Relaxed surfaces of Co (Fm-3m)

Miller indices refer to the conventional cell with roughly a = 3.5 Å. A slab's termination, or an adsorbate's site, needn't be the most stable one. Unless it was free, the lattice is the bulk crystal's, which may come from another functional.

A (100) slab (Co9, net moment 16.7 μB), relaxed in r2SCAN:
9
Lattice="2.4843 0 0 0 2.4843 0 0 0 28.073" pbc="T T F"
Co 0 0 7.064
Co 1.242 1.242 8.765
Co 0 0 10.528
Co 1.242 1.242 12.283
Co 0 0 14.037
Co 1.242 1.242 15.79
Co 0 0 17.545
Co 1.242 1.242 19.308
Co 0 0 21.009

A (311) slab (Co14, net moment 26.1 μB), relaxed in r2SCAN:
14
Lattice="2.4843 0 0 -1.2421 4.1197 0 0 0 27.7907" pbc="T T F"
Co 1.242 4.118 7.152
Co 0 2.231 8.036
Co 1.242 0.383 9.149
Co 1.242 2.62 10.168
Co 0 0.75 11.254
Co 0 2.992 12.305
Co 1.242 1.123 13.373
Co 1.242 3.372 14.418
Co 0 1.502 15.486
Co 0 3.744 16.536
Co 1.242 1.875 17.622
Co 1.242 4.111 18.641
Co 0 2.263 19.755
Co 1.242 0.376 20.639

A (221) slab (Co36, net moment 66.4 μB), relaxed in r2SCAN:
36
Lattice="2.4843 0 0 0 14.9055 0 0 0 24.5598" pbc="T T F"
Co 0 0.093 7.179
Co 1.242 2.114 7.685
Co 1.242 9.613 7.755
Co 0 11.636 8.215
Co 0 4.142 8.27
Co 1.242 13.666 8.747
Co 1.242 6.187 8.813
Co 0 8.239 9.312
Co 0 0.861 9.363
Co 1.242 10.343 9.929
Co 1.242 2.916 9.958
Co 0 4.979 10.528
Co 0 12.416 10.514
Co 1.242 7.032 11.101
Co 1.242 14.487 11.096
Co 0 1.649 11.719
Co 0 9.089 11.672
Co 1.242 3.733 12.296
Co 1.242 11.173 12.263
Co 0 13.257 12.841
Co 0 5.816 12.888
Co 1.242 0.418 13.463
Co 1.242 7.874 13.459
Co 0 2.489 14.046
Co 0 9.926 14.032
Co 1.242 4.563 14.631
Co 1.242 11.989 14.601
Co 0 6.666 15.248
Co 0 14.045 15.197
Co 1.242 8.719 15.747
Co 1.242 1.239 15.813
Co 0 3.269 16.345
Co 0 10.763 16.29
Co 1.242 5.292 16.805
Co 1.242 12.792 16.875
Co 0 14.812 17.381

A (221) slab (Co18, net moment 33.2 μB), relaxed in r2SCAN:
18
Lattice="2.4843 0 0 0 7.4528 0 0 0 23.9742" pbc="T T F"
Co 0 0.088 7.177
Co 1.242 2.109 7.682
Co 0 4.141 8.228
Co 1.242 6.189 8.738
Co 0 0.835 9.36
Co 1.242 2.906 9.938
Co 0 4.97 10.516
Co 1.242 7.022 11.1
Co 0 1.647 11.702
Co 1.242 3.735 12.272
Co 0 5.813 12.874
Co 1.242 0.413 13.458
Co 0 2.477 14.036
Co 1.242 4.547 14.614
Co 0 6.646 15.236
Co 1.242 1.241 15.746
Co 0 3.274 16.293
Co 1.242 5.294 16.797
